Relaxed structures from a DFT study of the step BH3(g) → BH2* + H* (at the two atoms of one dimer (bare Si and bare Ge)) on otherwise H-covered Si(001)-2×1

They can include metastable forms, forms that only their symmetry keeps from distorting, and reference structures, such as a clean host or a free molecule. Many lattices were held, and may come from another functional. Learned potentials proposed many of the starting structures, and made any amorphous part.

A slab (1 B, 1 Ge, 49 H and 111 Si atoms), relaxed in r2SCAN+rVV10 with the first 64 atoms held:
162
Lattice="15.3748 0 0 0 15.3748 0 0 0 21" pbc="T T F"
H 1.922 0.789 4.75
H 5.766 0.789 4.75
H 9.609 0.789 4.75
H 13.453 0.789 4.75
H 1.922 3.055 4.75
H 5.766 3.055 4.75
H 9.609 3.055 4.75
H 13.453 3.055 4.75
H 1.922 4.633 4.75
H 5.766 4.633 4.75
H 9.609 4.633 4.75
H 13.453 4.633 4.75
H 1.922 6.899 4.75
H 5.766 6.899 4.75
H 9.609 6.899 4.75
H 13.453 6.899 4.75
H 1.922 8.476 4.75
H 5.766 8.476 4.75
H 9.609 8.476 4.75
H 13.453 8.476 4.75
H 1.922 10.742 4.75
H 5.766 10.742 4.75
H 9.609 10.742 4.75
H 13.453 10.742 4.75
H 1.922 12.32 4.75
H 5.766 12.32 4.75
H 9.609 12.32 4.75
H 13.453 12.32 4.75
H 1.922 14.586 4.75
H 5.766 14.586 4.75
H 9.609 14.586 4.75
H 13.453 14.586 4.75
Si 1.922 1.922 5.718
Si 5.766 1.922 5.718
Si 9.609 1.922 5.718
Si 13.453 1.922 5.718
Si 1.922 5.766 5.718
Si 5.766 5.766 5.718
Si 9.609 5.766 5.718
Si 13.453 5.766 5.718
Si 1.922 9.609 5.718
Si 5.766 9.609 5.718
Si 9.609 9.609 5.718
Si 13.453 9.609 5.718
Si 1.922 13.453 5.718
Si 5.766 13.453 5.718
Si 9.609 13.453 5.718
Si 13.453 13.453 5.718
Si 0 1.922 7.077
Si 3.844 1.922 7.077
Si 7.687 1.922 7.077
Si 11.531 1.922 7.077
Si 0 5.766 7.077
Si 3.844 5.766 7.077
Si 7.687 5.766 7.077
Si 11.531 5.766 7.077
Si 0 9.609 7.077
Si 3.844 9.609 7.077
Si 7.687 9.609 7.077
Si 11.531 9.609 7.077
Si 0 13.453 7.077
Si 3.844 13.453 7.077
Si 7.687 13.453 7.077
Si 11.531 13.453 7.077
Si 3.877 0 8.433
Si 7.653 0 8.433
Si 11.563 0 8.433
Si 15.341 0 8.434
Si 3.873 3.841 8.427
Si 7.659 3.848 8.44
Si 11.555 3.847 8.44
Si 15.347 3.841 8.427
Si 3.878 7.687 8.431
Si 7.654 7.687 8.435
Si 11.564 7.687 8.432
Si 15.347 7.687 8.43
Si 3.874 11.534 8.427
Si 7.659 11.527 8.44
Si 11.555 11.528 8.44
Si 15.347 11.534 8.427
Si 1.922 0 9.705
Si 9.608 0 9.704
Si 1.923 3.841 9.703
Si 9.608 3.862 9.737
Si 1.924 7.687 9.704
Si 9.613 7.687 9.709
Si 1.923 11.533 9.703
Si 9.608 11.513 9.737
Si 5.765 0 9.874
Si 13.452 0 9.874
Si 5.758 3.836 9.862
Si 13.459 3.831 9.859
Si 5.763 7.687 9.874
Si 13.455 7.687 9.864
Si 5.758 11.539 9.862
Si 13.459 11.544 9.859
Si 1.922 1.921 11.019
Si 9.606 1.921 11.025
Si 1.925 5.764 11.015
Si 1.926 9.611 11.015
Si 1.922 13.454 11.019
Si 9.606 13.454 11.024
Si 9.587 5.803 11.066
Si 9.588 9.572 11.066
Si 13.475 5.752 11.243
Si 13.475 9.623 11.243
Si 5.766 1.922 11.273
Si 13.451 1.92 11.276
Si 5.758 5.75 11.256
Si 5.758 9.625 11.256
Si 5.766 13.453 11.273
Si 13.451 13.454 11.276
Si 0.11 1.921 12.512
Si 3.734 1.922 12.511
Si 7.795 1.925 12.517
Si 11.418 1.918 12.516
Si 11.472 5.722 12.504
Si 0.114 5.761 12.504
Si 3.735 5.763 12.507
Si 7.752 5.784 12.535
Si 0.114 9.614 12.504
Si 3.735 9.611 12.508
Si 7.753 9.59 12.534
Si 11.472 9.653 12.504
Si 7.795 13.45 12.517
Si 0.11 13.454 12.512
Si 3.734 13.453 12.511
Si 11.418 13.457 12.516
Si 0.719 0 13.731
Si 3.126 0 13.729
Si 8.4 0 13.734
Si 10.809 0 13.736
Si 0.719 3.843 13.729
Si 3.126 3.844 13.729
Si 10.803 3.832 13.739
Si 8.394 3.853 13.732
Si 0.715 7.687 13.718
Si 3.126 7.687 13.723
Ge 10.979 7.687 13.743
Si 0.719 11.532 13.729
Si 3.126 11.53 13.729
Si 8.394 11.522 13.732
Si 10.803 11.543 13.739
Si 7.925 7.687 13.903
H 6.725 7.687 14.804
H 0.184 -0.001 15.124
H 3.661 0 15.123
H 7.867 -0.001 15.127
H 11.345 0 15.128
H 0.181 3.848 15.121
H 3.66 3.845 15.122
H 7.874 3.837 15.13
H 11.343 3.84 15.13
H 0.176 7.687 15.111
H 3.647 7.687 15.121
H 0.181 11.526 15.12
H 3.66 11.53 15.122
H 7.874 11.537 15.13
H 11.343 11.535 15.13
B 9.583 7.687 15.161
H 9.504 6.646 15.761
H 9.503 8.728 15.761

A slab (1 B, 1 Ge, 49 H and 111 Si atoms), relaxed in rev-vdW-DF2 with the first 64 atoms held:
162
Lattice="15.3748 0 0 0 15.3748 0 0 0 21" pbc="T T F"
H 1.922 0.789 4.75
H 5.766 0.789 4.75
H 9.609 0.789 4.75
H 13.453 0.789 4.75
H 1.922 3.055 4.75
H 5.766 3.055 4.75
H 9.609 3.055 4.75
H 13.453 3.055 4.75
H 1.922 4.633 4.75
H 5.766 4.633 4.75
H 9.609 4.633 4.75
H 13.453 4.633 4.75
H 1.922 6.899 4.75
H 5.766 6.899 4.75
H 9.609 6.899 4.75
H 13.453 6.899 4.75
H 1.922 8.476 4.75
H 5.766 8.476 4.75
H 9.609 8.476 4.75
H 13.453 8.476 4.75
H 1.922 10.742 4.75
H 5.766 10.742 4.75
H 9.609 10.742 4.75
H 13.453 10.742 4.75
H 1.922 12.32 4.75
H 5.766 12.32 4.75
H 9.609 12.32 4.75
H 13.453 12.32 4.75
H 1.922 14.586 4.75
H 5.766 14.586 4.75
H 9.609 14.586 4.75
H 13.453 14.586 4.75
Si 1.922 1.922 5.718
Si 5.766 1.922 5.718
Si 9.609 1.922 5.718
Si 13.453 1.922 5.718
Si 1.922 5.766 5.718
Si 5.766 5.766 5.718
Si 9.609 5.766 5.718
Si 13.453 5.766 5.718
Si 1.922 9.609 5.718
Si 5.766 9.609 5.718
Si 9.609 9.609 5.718
Si 13.453 9.609 5.718
Si 1.922 13.453 5.718
Si 5.766 13.453 5.718
Si 9.609 13.453 5.718
Si 13.453 13.453 5.718
Si 0 1.922 7.077
Si 3.844 1.922 7.077
Si 7.687 1.922 7.077
Si 11.531 1.922 7.077
Si 0 5.766 7.077
Si 3.844 5.766 7.077
Si 7.687 5.766 7.077
Si 11.531 5.766 7.077
Si 0 9.609 7.077
Si 3.844 9.609 7.077
Si 7.687 9.609 7.077
Si 11.531 9.609 7.077
Si 0 13.453 7.077
Si 3.844 13.453 7.077
Si 7.687 13.453 7.077
Si 11.531 13.453 7.077
Si 3.876 0 8.444
Si 7.652 0 8.444
Si 11.563 0 8.445
Si 15.341 0 8.445
Si 3.873 3.841 8.438
Si 15.347 3.841 8.438
Si 3.879 7.687 8.442
Si 7.653 7.687 8.447
Si 11.565 7.687 8.443
Si 15.348 7.687 8.441
Si 3.873 11.534 8.438
Si 15.348 11.534 8.438
Si 7.66 3.848 8.451
Si 11.554 3.847 8.451
Si 7.66 11.527 8.451
Si 11.555 11.528 8.451
Si 1.921 0 9.728
Si 9.607 0 9.725
Si 1.923 3.841 9.726
Si 1.926 7.687 9.727
Si 9.614 7.687 9.731
Si 1.923 11.534 9.726
Si 9.608 3.862 9.76
Si 9.608 11.512 9.76
Si 5.764 0 9.894
Si 13.452 0 9.894
Si 5.758 3.835 9.88
Si 13.459 3.829 9.877
Si 5.763 7.687 9.895
Si 13.456 7.687 9.884
Si 5.758 11.54 9.88
Si 13.459 11.545 9.877
Si 1.927 5.763 11.048
Si 1.927 9.611 11.048
Si 1.922 1.921 11.053
Si 9.605 1.92 11.056
Si 9.588 5.804 11.101
Si 9.589 9.571 11.101
Si 1.922 13.454 11.053
Si 9.605 13.455 11.056
Si 5.765 1.922 11.3
Si 13.451 1.92 11.304
Si 5.759 5.749 11.283
Si 13.476 5.751 11.27
Si 5.759 9.626 11.283
Si 13.476 9.624 11.27
Si 5.765 13.453 11.3
Si 13.451 13.454 11.304
Si 11.476 5.722 12.547
Si 0.112 5.761 12.544
Si 3.739 5.763 12.547
Si 0.112 9.614 12.544
Si 3.74 9.612 12.547
Si 11.476 9.653 12.547
Si 0.107 1.921 12.553
Si 3.737 1.922 12.552
Si 7.792 1.925 12.556
Si 11.42 1.917 12.554
Si 7.75 5.785 12.574
Si 7.751 9.59 12.574
Si 0.107 13.454 12.553
Si 3.737 13.453 12.552
Si 7.791 13.45 12.556
Si 11.42 13.458 12.554
Si 0.714 0 13.783
Si 3.131 0 13.782
Si 8.395 0 13.785
Si 10.812 0 13.787
Si 0.715 3.843 13.781
Si 3.131 3.845 13.781
Si 10.807 3.83 13.79
Si 8.389 3.852 13.782
Si 0.712 7.687 13.77
Si 3.132 7.687 13.774
Ge 10.995 7.687 13.814
Si 0.715 11.532 13.781
Si 3.131 11.53 13.781
Si 8.389 11.522 13.782
Si 10.807 11.545 13.79
Si 7.915 7.687 13.954
H 6.698 7.688 14.852
H 0.167 0 15.186
H 3.676 0 15.185
H 7.851 -0.001 15.188
H 11.361 0 15.188
H 0.165 3.849 15.182
H 3.677 3.846 15.184
H 7.857 3.836 15.19
H 11.358 3.836 15.19
H 0.162 7.687 15.171
H 3.665 7.687 15.181
B 9.573 7.687 15.227
H 0.165 11.525 15.182
H 3.677 11.529 15.184
H 7.857 11.538 15.19
H 11.357 11.54 15.19
H 9.499 6.64 15.831
H 9.498 8.734 15.831

A slab (1 B, 1 Ge, 49 H and 111 Si atoms), relaxed in PBEsol with the first 64 atoms held:
162
Lattice="15.3748 0 0 0 15.3748 0 0 0 21" pbc="T T F"
H 1.922 0.789 4.75
H 5.766 0.789 4.75
H 9.609 0.789 4.75
H 13.453 0.789 4.75
H 1.922 3.055 4.75
H 5.766 3.055 4.75
H 9.609 3.055 4.75
H 13.453 3.055 4.75
H 1.922 4.633 4.75
H 5.766 4.633 4.75
H 9.609 4.633 4.75
H 13.453 4.633 4.75
H 1.922 6.899 4.75
H 5.766 6.899 4.75
H 9.609 6.899 4.75
H 13.453 6.899 4.75
H 1.922 8.476 4.75
H 5.766 8.476 4.75
H 9.609 8.476 4.75
H 13.453 8.476 4.75
H 1.922 10.742 4.75
H 5.766 10.742 4.75
H 9.609 10.742 4.75
H 13.453 10.742 4.75
H 1.922 12.32 4.75
H 5.766 12.32 4.75
H 9.609 12.32 4.75
H 13.453 12.32 4.75
H 1.922 14.586 4.75
H 5.766 14.586 4.75
H 9.609 14.586 4.75
H 13.453 14.586 4.75
Si 1.922 1.922 5.718
Si 5.766 1.922 5.718
Si 9.609 1.922 5.718
Si 13.453 1.922 5.718
Si 1.922 5.766 5.718
Si 5.766 5.766 5.718
Si 9.609 5.766 5.718
Si 13.453 5.766 5.718
Si 1.922 9.609 5.718
Si 5.766 9.609 5.718
Si 9.609 9.609 5.718
Si 13.453 9.609 5.718
Si 1.922 13.453 5.718
Si 5.766 13.453 5.718
Si 9.609 13.453 5.718
Si 13.453 13.453 5.718
Si 0 1.922 7.077
Si 3.844 1.922 7.077
Si 7.687 1.922 7.077
Si 11.531 1.922 7.077
Si 0 5.766 7.077
Si 3.844 5.766 7.077
Si 7.687 5.766 7.077
Si 11.531 5.766 7.077
Si 0 9.609 7.077
Si 3.844 9.609 7.077
Si 7.687 9.609 7.077
Si 11.531 9.609 7.077
Si 0 13.453 7.077
Si 3.844 13.453 7.077
Si 7.687 13.453 7.077
Si 11.531 13.453 7.077
Si 3.879 0 8.432
Si 7.651 0 8.432
Si 11.566 0 8.432
Si 15.34 0 8.433
Si 3.876 3.841 8.426
Si 7.658 3.848 8.44
Si 11.556 3.847 8.44
Si 15.345 3.841 8.426
Si 3.881 7.687 8.431
Si 7.651 7.687 8.435
Si 11.566 7.687 8.43
Si 15.345 7.687 8.429
Si 3.876 11.534 8.426
Si 7.658 11.527 8.44
Si 11.556 11.528 8.44
Si 15.346 11.534 8.426
Si 1.922 0 9.702
Si 9.608 0 9.701
Si 1.923 3.842 9.701
Si 9.608 3.863 9.737
Si 1.925 7.687 9.702
Si 9.613 7.687 9.705
Si 1.923 11.533 9.701
Si 9.608 11.512 9.737
Si 5.765 0 9.874
Si 13.452 0 9.874
Si 5.759 3.836 9.862
Si 13.459 3.83 9.859
Si 5.763 7.687 9.875
Si 13.456 7.687 9.864
Si 5.759 11.538 9.862
Si 13.459 11.544 9.859
Si 1.922 1.921 11.018
Si 9.606 1.92 11.023
Si 1.925 5.764 11.015
Si 1.925 9.611 11.015
Si 1.922 13.454 11.018
Si 9.606 13.454 11.023
Si 9.586 5.805 11.067
Si 9.586 9.57 11.067
Si 13.476 5.753 11.241
Si 13.476 9.622 11.241
Si 5.766 1.922 11.27
Si 13.451 1.92 11.274
Si 5.759 5.75 11.255
Si 5.759 9.624 11.256
Si 5.766 13.453 11.27
Si 13.451 13.455 11.274
Si 0.109 1.921 12.508
Si 3.735 1.922 12.507
Si 7.794 1.925 12.513
Si 11.42 1.917 12.511
Si 11.472 5.723 12.501
Si 0.113 5.761 12.503
Si 3.737 5.763 12.503
Si 7.752 5.79 12.536
Si 0.113 9.613 12.503
Si 3.737 9.612 12.504
Si 7.752 9.585 12.536
Si 11.472 9.652 12.501
Si 7.794 13.45 12.513
Si 0.109 13.454 12.508
Si 3.735 13.453 12.508
Si 11.42 13.457 12.511
Si 0.722 0 13.723
Si 3.122 0 13.722
Si 8.405 0 13.726
Si 10.805 0 13.728
Si 0.723 3.842 13.722
Si 3.123 3.844 13.721
Si 10.799 3.832 13.729
Si 8.398 3.854 13.722
Si 0.721 7.687 13.713
Si 3.125 7.687 13.715
Ge 10.965 7.687 13.737
Si 0.723 11.533 13.722
Si 3.123 11.531 13.721
Si 8.397 11.521 13.722
Si 10.798 11.543 13.73
Si 7.93 7.687 13.913
H 6.71 7.688 14.81
H 0.188 -0.001 15.132
H 3.655 0.001 15.131
H 7.873 -0.001 15.135
H 11.341 0 15.135
H 0.186 3.847 15.129
H 3.656 3.845 15.13
H 7.882 3.836 15.137
H 11.337 3.841 15.135
H 0.185 7.687 15.121
H 3.65 7.687 15.127
H 0.186 11.527 15.129
H 3.656 11.53 15.13
H 7.882 11.538 15.136
H 11.337 11.534 15.136
B 9.581 7.687 15.16
H 9.507 6.635 15.761
H 9.506 8.739 15.761
